Relaxed surfaces of VTe2I2 (C2/m)

Miller indices refer to the conventional cell with roughly a = 7.3 Å, b = 12.7 Å, c = 7.6 Å, beta = 110.1°. A slab's termination, or an adsorbate's site, needn't be the most stable one. Unless it was free, the lattice is the bulk crystal's, which may come from another functional.

A (110) slab (24 I, 24 Te and 12 V atoms), relaxed in r2SCAN+D4:
60
Lattice="7.682 0 0 2.8802 14.6088 0 0 0 33.1231" pbc="T T F"
I 1.516 4.829 7.429
I 2.956 12.134 7.429
Te 0.228 0.99 8.711
Te 1.668 8.294 8.711
Te 5.608 0.456 9.876
V 1.224 5.69 9.903
Te 7.048 7.761 9.876
V 2.664 12.994 9.903
I 6.645 4.187 10.622
I 8.085 11.491 10.622
I 2.422 3.207 10.696
I 3.862 10.511 10.696
Te 3.536 6.83 11.092
Te 4.976 14.134 11.092
V 7.714 1.649 11.439
V 9.154 8.954 11.439
Te 1.436 6.423 12.638
Te 2.877 13.727 12.638
I 5.28 1.747 13.223
I 6.72 9.051 13.223
I 1.005 2.499 13.978
I 2.446 9.803 13.978
Te 6.399 5.212 14.623
Te 7.839 12.516 14.623
V 6.242 2.631 15.747
V 7.682 9.936 15.747
Te 4.151 4.615 15.832
Te 5.591 11.919 15.832
I 7.24 0.103 16.527
I 8.68 7.407 16.527
I 3.804 1.077 16.596
I 5.244 8.382 16.596
Te 8.333 3.87 17.291
Te 9.773 11.174 17.291
V 6.242 5.853 17.376
V 7.682 13.158 17.376
Te 6.085 3.273 18.5
Te 7.525 10.577 18.5
I 3.796 5.986 19.145
I 5.237 13.29 19.145
I 7.204 6.738 19.9
I 8.644 14.042 19.9
Te 3.365 2.061 20.485
Te 4.806 9.366 20.485
V 4.77 6.835 21.684
V 6.21 14.139 21.684
Te 1.266 1.655 22.031
Te 2.706 8.959 22.031
I 2.38 5.277 22.427
I 3.82 12.582 22.427
I 5.839 4.298 22.501
I 7.279 11.602 22.501
Te 5.436 0.724 23.247
V 3.578 2.794 23.22
Te 6.876 8.028 23.247
V 5.018 10.099 23.22
Te 3.134 0.19 24.412
Te 4.574 7.495 24.412
I 3.286 3.655 25.695
I 4.726 10.96 25.695

A (111) slab (24 I, 24 Te and 12 V atoms), relaxed in r2SCAN+D4:
60
Lattice="12.5019 0 0 6.0117 13.6225 0 0 0 28.6191" pbc="T T F"
I 4.03 3.731 7.987
I 7.036 10.543 7.987
Te 11.204 0.594 8.671
Te 14.21 7.405 8.671
Te 1.331 0.511 8.781
Te 4.337 7.322 8.781
I 12.661 4.196 9.449
I 15.667 11.008 9.449
V 2.774 5.127 9.845
V 5.78 11.939 9.845
V 12.542 1.751 10.947
V 15.548 8.563 10.947
I 9.667 2.635 11.194
I 12.673 9.446 11.194
I 2.797 2.705 11.379
I 5.803 9.517 11.379
Te 4.434 6.109 11.928
Te 7.44 12.92 11.928
Te 14.327 6.374 12.213
Te 17.333 13.185 12.213
Te 8.181 6.126 12.586
Te 11.187 12.937 12.586
Te 10.802 6.07 12.652
Te 13.807 12.881 12.652
I 6.652 2.919 13.382
I 9.658 9.731 13.382
I 12.361 2.949 13.524
I 15.366 9.76 13.524
V 9.493 3.844 13.772
V 12.499 10.655 13.772
V 6.493 0.487 14.848
V 9.499 7.299 14.848
I 3.626 1.383 15.095
I 6.631 8.194 15.095
I 9.334 1.412 15.237
I 12.34 8.223 15.237
Te 10.811 5.017 16.033
Te 8.191 5.073 15.967
Te 13.817 11.828 16.033
Te 11.196 11.884 15.967
Te 4.665 4.769 16.406
Te 7.67 11.58 16.406
Te 14.558 5.034 16.692
Te 17.564 11.845 16.692
I 13.189 1.626 17.24
I 16.195 8.437 17.24
I 6.319 1.696 17.425
I 9.325 8.508 17.425
V 3.444 2.58 17.672
V 6.45 9.391 17.672
V 3.716 6.015 18.774
V 6.722 12.826 18.774
I 3.325 0.135 19.17
I 6.331 6.946 19.17
Te 2.154 3.821 19.838
Te 5.159 10.632 19.838
Te 4.782 3.738 19.948
Te 7.788 10.549 19.948
I 11.957 0.6 20.632
I 14.962 7.411 20.632

A (101) slab (24 I, 24 Te and 12 V atoms), relaxed in r2SCAN+D4 with the first 24 atoms held:
60
Lattice="12.9877 0 0 0 12.5019 0 0 0 29.0118" pbc="T T F"
Te 0 4.744 11.715
Te 0 7.363 11.69
Te 6.494 1.654 13.212
Te 6.494 4.273 13.187
I 2.782 8.877 13.445
I 10.206 8.877 13.445
I 2.782 3.147 13.512
I 10.206 3.147 13.512
V 1.81 6.012 13.478
V 11.177 6.012 13.478
Te 6.494 10.369 13.745
Te 6.494 7.75 13.77
Te 0 7.279 15.242
Te 0 4.66 15.267
V 4.684 9.017 15.533
V 8.304 9.017 15.533
I 3.712 11.883 15.5
I 9.276 11.883 15.5
I 3.712 6.152 15.567
I 9.276 6.152 15.567
Te 0 0.873 15.8
Te 0 10.756 15.825
Te 6.494 7.666 17.322
Te 6.494 10.285 17.297
Te 0 1.561 7.505
Te 0 11.432 7.652
I 3.603 11.518 7.98
I 9.385 11.518 7.98
V 1.736 0.324 9.339
V 11.252 0.324 9.339
I 2.812 2.893 9.284
I 10.176 2.893 9.284
Te 6.494 4.221 9.636
Te 6.494 1.592 9.705
Te 0 11.127 10.918
Te 0 1.244 11.34
V 4.681 2.972 11.431
V 8.307 2.972 11.431
I 3.731 5.869 11.374
I 9.257 5.869 11.374
I 3.598 0.172 11.528
I 9.39 0.172 11.528
I 2.896 2.355 17.484
I 10.092 2.355 17.484
I 2.763 9.16 17.638
I 10.225 9.16 17.638
V 1.813 12.057 17.581
V 11.175 12.057 17.581
Te 6.494 1.283 17.672
Te 6.494 3.902 18.094
Te 0 0.935 19.307
Te 0 10.808 19.375
V 4.758 2.203 19.673
V 8.23 2.203 19.673
I 3.682 12.136 19.728
I 9.306 12.136 19.728
I 2.891 3.511 21.032
I 10.097 3.511 21.032
Te 6.494 3.597 21.36
Te 6.494 0.967 21.507

A (001) slab (16 I, 16 Te and 8 V atoms), relaxed in r2SCAN+D4:
40
Lattice="7.2823 0 0 0 12.9877 0 0 0 26.0947" pbc="T T F"
Te 0.129 0 7.296
Te 3.77 6.494 7.296
I 2.33 2.785 7.854
I 5.971 3.709 7.854
I 5.971 9.279 7.854
I 2.33 10.203 7.854
Te 5.25 0 8.777
Te 1.609 6.494 8.777
V 0.005 1.809 9.511
V 3.646 4.684 9.511
V 3.646 8.303 9.511
V 0.005 11.178 9.511
Te 2.051 0 10.267
Te 5.692 6.494 10.267
I 4.939 2.784 11.159
I 1.298 3.709 11.159
I 1.298 9.278 11.159
I 4.939 10.203 11.159
Te 7.176 0 11.753
Te 3.535 6.494 11.753
Te 4.35 0 14.342
Te 0.709 6.494 14.342
I 6.587 2.784 14.936
I 2.946 3.709 14.936
I 2.946 9.278 14.936
I 6.587 10.203 14.936
Te 2.193 0 15.828
Te 5.835 6.494 15.828
V 4.239 1.809 16.583
V 0.598 4.684 16.583
V 0.598 8.303 16.583
V 4.239 11.178 16.583
Te 6.276 0 17.318
Te 2.635 6.494 17.318
I 1.914 2.785 18.24
I 5.555 3.709 18.24
I 5.555 9.279 18.24
I 1.914 10.203 18.24
Te 4.115 0 18.798
Te 0.474 6.494 18.798

A (20-1) slab (32 I, 32 Te and 16 V atoms), relaxed in r2SCAN+D4 with the first 48 atoms held:
80
Lattice="12.9877 0 0 0 14.1627 0 0 0 33.0141" pbc="T T F"
Te 0 4.549 12.582
Te 6.494 11.63 12.582
V 1.81 6.771 12.879
V 11.177 6.771 12.879
V 4.684 13.853 12.879
V 8.304 13.853 12.879
Te 6.494 1.912 13.176
Te 0 8.994 13.176
I 3.712 5.022 14.029
I 9.276 5.022 14.029
I 2.782 12.104 14.029
I 10.206 12.104 14.029
Te 0 0.292 14.536
Te 6.494 7.373 14.536
Te 0 5.86 14.85
Te 6.494 12.941 14.85
I 3.712 1.129 15.357
I 9.276 1.129 15.357
I 2.782 8.21 15.357
I 10.206 8.21 15.357
Te 6.494 4.239 16.21
Te 0 11.321 16.21
V 4.684 6.461 16.507
V 8.304 6.461 16.507
V 1.81 13.543 16.507
V 11.177 13.543 16.507
Te 0 1.602 16.804
Te 6.494 8.684 16.804
I 2.782 4.713 17.657
I 10.206 4.713 17.657
I 3.712 11.794 17.657
I 9.276 11.794 17.657
Te 0 7.063 18.164
Te 6.494 14.144 18.164
Te 6.494 5.55 18.478
Te 0 12.631 18.478
I 2.782 0.819 18.985
I 10.206 0.819 18.985
I 3.712 7.9 18.985
I 9.276 7.9 18.985
Te 0 3.929 19.838
Te 6.494 11.011 19.838
V 1.81 6.152 20.135
V 11.177 6.152 20.135
V 4.684 13.233 20.135
V 8.304 13.233 20.135
Te 6.494 1.292 20.432
Te 0 8.374 20.432
Te 0 0.942 7.471
I 3.619 0.835 7.777
I 9.369 0.835 7.778
Te 0 12.162 8.846
V 1.745 0.21 9.541
V 11.242 0.21 9.541
Te 0 2.421 9.655
I 3.619 12.396 10.481
I 9.368 12.396 10.481
Te 6.494 0.593 10.888
Te 0 7.579 10.917
I 3.685 7.777 11.338
I 9.303 7.777 11.338
Te 0 13.091 11.328
I 2.804 1.526 11.758
I 10.184 1.526 11.758
I 3.69 4.315 21.256
I 9.298 4.315 21.256
Te 6.494 6.913 21.686
I 2.809 12.228 21.676
I 10.179 12.228 21.676
Te 0 5.249 22.126
Te 6.494 12.426 22.097
I 2.875 7.609 22.533
I 10.113 7.609 22.533
Te 6.494 3.421 23.359
V 4.749 5.632 23.473
V 8.239 5.632 23.473
Te 6.494 7.842 24.168
I 2.875 5.006 25.237
I 10.113 5.006 25.237
Te 6.494 4.9 25.543
